Relaxed structures: P6/mmm AlB2(10-12) on Pm-3m BaSnO3(100)

2 cells of AlB2(10-12) on 2 of BaSnO3(100), with [10-1-1] along [011]; the film is strained by −2.4% and −4.7% in the plane and +3.8% along its normal. The learned potential PET-MAD placed the film on the substrate, for up to three pairs of terminations. DFT then relaxed up to 6 Å on each side of the interface, with the rest of the substrate held and the rest of the film rigid, and the same atoms of each slab alone.

The interface (16 Al, 32 B, 10 Ba, 30 O and 10 Sn atoms), relaxed in r2SCAN+rVV10:
98
Lattice="4.1233 4.1233 0 -4.1233 4.1233 0 0 0 44.8" pbc="T T F"
O 2.059 2.06 6.763
O 2.059 6.183 6.763
Ba -4.122 4.122 6.887
Ba 0.001 4.122 6.887
O 0 2.06 8.823
O -2.061 4.122 8.823
O 2.062 4.122 8.823
Sn -2.063 6.183 8.802
O 0 6.183 8.823
Sn 2.061 6.183 8.802
O -2.063 2.062 10.873
O 2.061 2.062 10.873
Ba -0.003 4.12 10.902
Ba 4.121 4.12 10.902
Sn -2.062 2.062 12.936
O 0 2.062 12.936
Sn 2.062 2.062 12.936
O -2.062 4.123 12.936
O 2.062 4.123 12.936
O 0 6.185 12.936
Ba 0 0 14.997
O -2.062 2.062 14.997
O 2.062 2.062 14.997
Ba 0 4.123 14.997
Sn -2.062 2.062 17.059
O 0 2.062 17.059
Sn 2.062 2.062 17.059
O -2.062 4.123 17.059
O 2.062 4.123 17.059
O 0 6.185 17.059
Ba 0 0 19.121
O -2.062 2.062 19.121
O 2.062 2.062 19.121
Ba 0 4.123 19.121
O 2.066 4.125 21.117
O 0.002 6.195 21.118
Sn 2.076 2.076 21.194
Sn 2.059 6.183 21.169
O 0.008 2.066 21.252
O -2.054 4.131 21.252
Ba 4.112 4.117 23.196
Ba 0.029 4.154 23.195
O 1.92 6.039 23.218
O -1.898 6.347 23.302
O -0.001 2.096 24.932
O -2.053 4.118 24.922
Sn -1.953 2.167 25.224
Sn -2.165 6.075 25.363
O 2.09 4.248 25.602
O 0.132 6.164 25.607
Al 2.126 4.052 27.355
Al -0.028 6.18 27.365
B -0.528 1.466 28.074
B -2.596 3.533 28.061
B 2.046 6.108 28.321
B -0.026 8.157 28.37
Al -2.571 5.62 28.472
Al -0.539 3.522 28.554
B 0.937 4.996 29.107
B -1.101 7.082 29.265
B 1.503 3.511 29.753
B -0.548 5.561 29.752
Al 3.086 5.067 30.223
Al 1.01 7.144 30.219
B 0.499 2.506 30.706
B -1.553 4.557 30.703
B -1.039 3.02 31.195
B -3.086 5.095 31.191
Al 0.507 4.566 31.673
Al -1.544 6.637 31.65
B 2.067 6.127 32.126
B 0.013 8.196 32.13
B 2.596 4.595 32.616
B 0.535 6.657 32.616
Al 0.046 2.043 33.098
Al -2.016 4.105 33.098
B 1.596 3.59 33.55
B -0.466 5.651 33.55
B 0.059 4.116 34.034
B -2.002 6.178 34.034
Al 1.602 5.662 34.547
Al -0.46 7.723 34.547
B -0.953 3.102 34.937
B -3.014 5.163 34.937
B -0.437 1.556 35.389
B -2.499 3.618 35.389
Al 1.134 3.127 36.013
Al -0.928 5.189 36.013
B 2.692 4.684 36.377
B 0.63 6.746 36.377
B 1.188 5.245 36.933
B -0.873 7.306 36.933
Al -1.431 2.631 37.554
Al -3.493 4.692 37.554
B 0.139 4.199 37.863
B -1.923 6.261 37.863
B 0.628 2.627 38.158
B -1.434 4.689 38.158

The strained slab of P6/mmm AlB2(10-12) alone (16 Al and 32 B atoms), relaxed in r2SCAN+rVV10:
48
Lattice="4.1233 4.1233 0 -4.1233 4.1233 0 0 0 24" pbc="T T F"
Al 2.269 4.262 6.556
Al 0.208 6.324 6.555
B -0.398 1.595 7.31
B -2.459 3.657 7.31
Al -0.34 3.717 7.477
Al -2.401 5.778 7.477
B -1.92 2.134 7.715
B -3.982 4.196 7.715
B 1.106 5.159 8.538
B -0.955 7.221 8.538
B 1.618 3.609 9.009
B -0.444 5.67 9.009
Al -0.896 1.095 9.479
Al -2.958 3.157 9.479
B 0.63 2.62 10.013
B -1.432 4.682 10.013
B -0.91 3.142 10.495
B -2.972 5.203 10.495
Al 0.64 4.693 10.872
Al -1.421 6.755 10.872
B -1.934 2.12 11.419
B -3.995 4.181 11.419
B 2.706 4.698 11.883
B 0.644 6.759 11.883
Al 0.155 2.146 12.364
Al -1.906 4.207 12.364
B 1.705 3.693 12.816
B -0.356 5.754 12.816
B 0.169 4.219 13.3
B -1.893 6.281 13.3
Al 1.711 5.764 13.813
Al -0.351 7.826 13.813
B -0.844 3.204 14.203
B -2.905 5.266 14.203
B -0.328 1.659 14.655
B -2.389 3.721 14.655
Al 1.243 3.23 15.279
Al -0.819 5.292 15.279
B 2.801 4.787 15.644
B 0.74 6.849 15.644
B 1.298 5.348 16.199
B -0.764 7.409 16.199
Al -1.322 2.733 16.821
Al -3.384 4.795 16.821
B 0.248 4.302 17.129
B -1.813 6.363 17.129
B 0.737 2.73 17.424
B -1.325 4.792 17.424

The interface (16 Al, 32 B, 10 Ba, 30 O and 10 Sn atoms), relaxed in r2SCAN+rVV10:
98
Lattice="4.1233 4.1233 0 -4.1233 4.1233 0 0 0 44.8" pbc="T T F"
O 2.059 2.06 6.605
O 2.059 6.183 6.605
Ba -4.122 4.122 6.729
Ba 0.001 4.122 6.729
Sn -2.063 6.183 8.644
Sn 2.061 6.183 8.644
O 0 2.06 8.665
O -2.061 4.122 8.666
O 2.062 4.122 8.666
O 0 6.183 8.665
O -2.063 2.062 10.715
O 2.061 2.062 10.715
Ba -0.003 4.12 10.744
Ba 4.121 4.12 10.744
Sn -2.062 2.062 12.778
O 0 2.062 12.778
Sn 2.062 2.062 12.778
O -2.062 4.123 12.778
O 2.062 4.123 12.778
O 0 6.185 12.778
Ba 0 0 14.84
O -2.062 2.062 14.84
O 2.062 2.062 14.84
Ba 0 4.123 14.84
Sn -2.062 2.062 16.901
O 0 2.062 16.901
Sn 2.062 2.062 16.901
O -2.062 4.123 16.901
O 2.062 4.123 16.901
O 0 6.185 16.901
Ba 0 0 18.963
O -2.062 2.062 18.963
O 2.062 2.062 18.963
Ba 0 4.123 18.963
O 2.077 4.135 20.935
O 0.012 6.203 20.935
Sn -2.058 2.065 21.031
Sn 2.089 2.089 21.031
O 0.018 2.077 21.094
O -2.045 4.141 21.094
Ba 0.045 4.168 23.006
Ba 0.014 0.014 23.057
O 2.285 2.285 23.131
O 1.9 6.023 23.095
O 0.034 2.137 24.657
O -1.987 4.158 24.657
Sn -1.912 2.212 25.122
Sn 1.982 1.983 25.153
O 2.22 4.313 25.628
O 0.189 6.344 25.629
B 1.761 1.761 27.417
Al 1.824 3.984 27.357
Al -0.139 5.947 27.357
B -0.314 3.809 27.473
B 0.205 2.275 27.79
B -1.848 4.328 27.79
B -0.892 1.16 28.668
B -2.963 3.231 28.667
B 3.711 3.711 29.092
B 1.665 5.788 29.108
Al 1.209 1.209 29.479
Al -0.866 3.257 29.52
B 0.665 4.788 30.144
B 2.721 2.721 30.167
B 1.181 3.241 30.61
B -0.881 5.304 30.61
Al 2.747 4.81 30.895
Al 0.687 6.87 30.895
B 0.159 2.22 31.537
B -1.903 4.282 31.537
B 0.666 0.666 31.973
B -1.396 2.726 31.981
Al 2.229 2.229 32.463
Al 0.168 4.291 32.463
B 1.739 5.861 32.938
B -0.323 7.923 32.938
B 2.256 4.317 33.415
B 0.194 6.379 33.415
Al -0.315 1.748 33.885
Al -2.377 3.81 33.885
B 1.241 3.299 34.322
B -0.821 5.361 34.322
B -0.304 3.818 34.787
B -2.365 5.88 34.787
Al 3.315 3.316 35.324
Al 1.253 5.377 35.324
B -1.288 2.831 35.763
B -3.349 4.893 35.763
B -0.737 1.323 36.292
B -2.798 3.384 36.292
Al 0.766 2.836 36.945
Al -1.295 4.897 36.945
B 2.32 4.383 37.168
B 0.258 6.445 37.168
B 2.838 2.843 37.504
B 0.776 4.905 37.504
Al 0.28 0.293 38.212
Al -1.781 2.355 38.212

The strained slab of P6/mmm AlB2(10-12) alone (16 Al and 32 B atoms), relaxed in r2SCAN+rVV10:
48
Lattice="4.1233 4.1233 0 -4.1233 4.1233 0 0 0 24" pbc="T T F"
B -0.232 3.889 6.545
B -2.294 5.951 6.546
Al 1.875 3.936 6.844
Al -0.186 5.997 6.844
B 0.284 2.344 6.909
B -1.778 4.406 6.909
B -0.81 1.25 7.831
B -2.872 3.312 7.831
B 1.769 5.891 8.336
B -0.293 7.952 8.336
Al -0.759 3.363 8.638
Al -2.82 5.425 8.639
B 0.756 4.878 9.332
B -1.306 6.939 9.332
B 1.269 3.329 9.806
B -0.792 5.391 9.806
Al 2.844 4.904 10.114
Al 0.782 6.965 10.114
B 0.25 2.31 10.731
B -1.812 4.371 10.731
B -1.305 2.816 11.177
B -3.367 4.878 11.177
Al 0.254 4.377 11.661
Al -1.807 6.438 11.661
B 1.826 5.946 12.136
B -0.236 8.008 12.136
B 2.343 4.403 12.614
B 0.281 6.465 12.614
Al -0.228 1.834 13.083
Al -2.29 3.896 13.083
B 1.328 3.385 13.521
B -0.734 5.447 13.521
B -0.217 3.904 13.985
B -2.279 5.965 13.985
Al 3.402 3.401 14.523
Al 1.34 5.463 14.523
B -1.201 2.916 14.961
B -3.263 4.978 14.961
B -0.65 1.408 15.49
B -2.711 3.47 15.49
Al 0.853 2.921 16.144
Al -1.208 4.983 16.144
B 2.407 4.469 16.367
B 0.345 6.531 16.367
B 2.925 2.929 16.702
B 0.863 4.99 16.702
Al 0.367 0.379 17.41
Al -1.694 2.44 17.41

The interface (16 Al, 32 B, 10 Ba, 30 O and 10 Sn atoms), relaxed in r2SCAN+rVV10:
98
Lattice="4.1233 4.1233 0 -4.1233 4.1233 0 0 0 44.8" pbc="T T F"
O -0.001 2.059 6.508
Sn 2.06 2.06 6.527
O -2.059 4.122 6.508
O 2.064 4.122 6.508
O -0.001 6.182 6.508
Sn 2.06 6.184 6.527
Ba -0.002 4.12 8.499
Ba -0.002 8.243 8.499
O -2.062 6.184 8.553
O 2.062 6.184 8.553
O 0.001 2.061 10.609
O -2.059 4.122 10.61
O 2.064 4.122 10.61
Sn -2.061 6.183 10.615
O 0.001 6.184 10.609
Sn 2.062 6.183 10.615
Ba 0 0 12.669
O -2.062 2.062 12.669
O 2.062 2.062 12.669
Ba 0 4.123 12.669
Sn -2.062 2.062 14.731
O 0 2.062 14.731
Sn 2.062 2.062 14.731
O -2.062 4.123 14.731
O 2.062 4.123 14.731
O 0 6.185 14.731
Ba 0 0 16.793
O -2.062 2.062 16.793
O 2.062 2.062 16.793
Ba 0 4.123 16.793
Sn -2.062 2.062 18.854
O 0 2.062 18.854
Sn 2.062 2.062 18.854
O -2.062 4.123 18.854
O 2.062 4.123 18.854
O 0 6.185 18.854
Ba 0.003 0.005 20.872
O -2.065 2.091 20.945
Ba 0 4.128 20.862
O -2.053 6.17 20.942
Sn -2.06 2.061 22.992
O 0.003 2.069 23.046
Sn 2.063 2.085 22.984
O 2.062 4.134 23.006
O -2.062 4.136 23.106
O 0.003 6.195 23.069
Ba -4.1 4.135 25.032
Ba -0.048 4.126 24.952
O 2.07 2.19 25.109
O 2.104 6.118 25.119
Al 2.003 2.253 26.88
Al 1.841 6.001 26.89
B -0.045 5.98 27.816
B 2.299 4.207 28.012
Al -1.491 4.132 28.096
Al -0.084 1.499 28.318
B 0.745 4.679 28.546
B -1.133 6.932 28.666
B -0.123 3.775 29.729
B -2.187 5.866 29.664
B 0.442 2.273 30.236
B -1.657 4.338 30.201
Al 2.023 3.93 30.298
Al -0.005 5.977 30.306
B -0.628 1.23 31.097
B -2.695 3.304 31.1
B 1.94 5.866 31.524
B -0.131 7.923 31.538
Al -0.612 3.314 31.937
Al -2.67 5.376 31.938
B 0.926 4.852 32.489
B -1.138 6.915 32.489
B 1.437 3.304 32.934
B -0.625 5.365 32.934
Al 3.01 4.875 33.415
Al 0.948 6.937 33.415
B 0.436 2.299 33.867
B -1.625 4.36 33.867
B -1.1 2.825 34.351
B -3.162 4.887 34.351
Al 0.442 4.37 34.864
Al -1.619 6.432 34.864
B 2.011 5.934 35.254
B -0.051 7.995 35.254
B 2.527 4.388 35.706
B 0.465 6.45 35.706
Al -0.026 1.836 36.33
Al -2.087 3.898 36.33
B 1.532 3.393 36.695
B -0.529 5.455 36.695
B 0.029 3.954 37.25
B -2.033 6.015 37.25
Al 1.532 5.463 37.872
Al -0.529 7.524 37.872
B -1.02 2.908 38.18
B -3.082 4.97 38.18
B -0.532 1.336 38.475
B -2.594 3.398 38.475
